Relaxed structures from a DFT study of Pt5Al3 (Pbam)

They can include metastable forms and reference structures, such as a clean host or a free molecule. Learned potentials proposed many of the starting structures, and made any amorphous part.

A crystal (Pt5Al3), relaxed in rev-vdW-DF2:
{"group": "Pbam", "cell": {"a": 5.452, "b": 10.84, "c": 3.987}, "sites": [["Al", "2c", 0, 0.5, 0], ["Al", "4h", 0.1808, 0.8599, 0.5], ["Pt", "2a", 0, 0, 0], ["Pt", "4g", 0.0712, 0.269, 0], ["Pt", "4h", 0.2072, 0.6072, 0.5]]}
